Relaxed structures: LiYPo2

Films of LiYPo2 were cut with (10-10) or (11-20) faces. Each has the bulk's composition, and bare surfaces. Indices refer to the conventional cell of the ordered crystal (R-3m). On the cubic axes of the simpler crystal in which Li and Y aren't told apart, (10-10) is of the type {211} and (11-20) is of the type {110}. The in-plane lattice was held at the bulk's, and all atoms relaxed.

LiYPo2 (R-3m), relaxed in HSE06:
{"group": "R-3m", "cell": {"a": 4.427, "c": 21.672}, "sites": [["Li", "3a", 0, 0, 0], ["Po", "6c", 0, 0, 0.2525], ["Y", "3b", 0, 0, 0.5]]}

The (11-20) surface of LiYPo2 (R-3m), 13.1 Å film, relaxed in HSE06:
24
Lattice="7.6666 0.0054 0 -2.5606 7.2262 0 0 0 23.946" pbc="T T F"
Po 1.443 1.758 6.166
Po 3.663 5.474 6.166
Y 3.833 0.003 6.835
Li -1.28 3.613 6.818
Li 0 0 7.958
Y 2.553 3.616 8.422
Po 5.211 1.866 8.761
Po -0.105 5.366 8.761
Po 1.248 1.8 10.763
Po 3.858 5.432 10.763
Y 3.833 0.003 11.036
Li -1.28 3.613 11.165
Li 0 0 12.781
Y 2.553 3.616 12.91
Po 5.138 1.819 13.183
Po -0.032 5.413 13.183
Po 1.175 1.752 15.185
Po 3.931 5.479 15.185
Y 3.833 0.003 15.525
Li -1.28 3.613 15.988
Li 0 0 17.128
Y 2.553 3.616 17.112
Po 4.943 1.861 17.78
Po 0.163 5.371 17.78

The (11-20) surface of LiYPo2 (R-3m), 13.1 Å film, relaxed in PBEsol:
24
Lattice="7.5697 0.0008 0 -2.5325 7.1469 0 0 0 23.946" pbc="T T F"
Po 1.394 1.723 6.247
Po 3.643 5.425 6.247
Li -1.266 3.573 6.805
Y 3.785 0 6.899
Li 0 0 8.137
Y 2.519 3.574 8.463
Po 5.161 1.849 8.816
Po -0.124 5.299 8.816
Po 1.207 1.765 10.767
Po 3.83 5.383 10.767
Y 3.785 0 11.058
Li -1.266 3.573 11.134
Li 0 0 12.812
Y 2.519 3.574 12.888
Po 5.096 1.81 13.179
Po -0.059 5.338 13.179
Po 1.142 1.726 15.13
Po 3.895 5.422 15.13
Y 3.785 0 15.483
Li -1.266 3.573 15.809
Y 2.519 3.574 17.047
Li 0 0 17.141
Po 4.91 1.852 17.699
Po 0.128 5.296 17.699

The (11-20) surface of LiYPo2 (R-3m), 13.1 Å film, relaxed in r2SCAN:
24
Lattice="7.718 0.0101 0 -2.5734 7.2624 0 0 0 23.946" pbc="T T F"
Po 1.459 1.765 6.152
Po 3.685 5.508 6.152
Y 3.859 0.005 6.807
Li -1.287 3.631 6.787
Li 0 0 7.948
Y 2.572 3.636 8.407
Po 5.233 1.876 8.736
Po -0.089 5.396 8.736
Po 1.27 1.815 10.765
Po 3.874 5.457 10.765
Y 3.859 0.005 11.026
Li -1.287 3.631 11.157
Li 0 0 12.789
Y 2.572 3.636 12.92
Po 5.161 1.826 13.181
Po -0.016 5.446 13.181
Po 1.198 1.765 15.21
Po 3.947 5.508 15.21
Y 3.859 0.005 15.539
Li -1.287 3.631 15.998
Y 2.572 3.636 17.139
Li 0 0 17.159
Po 4.972 1.876 17.794
Po 0.173 5.396 17.794
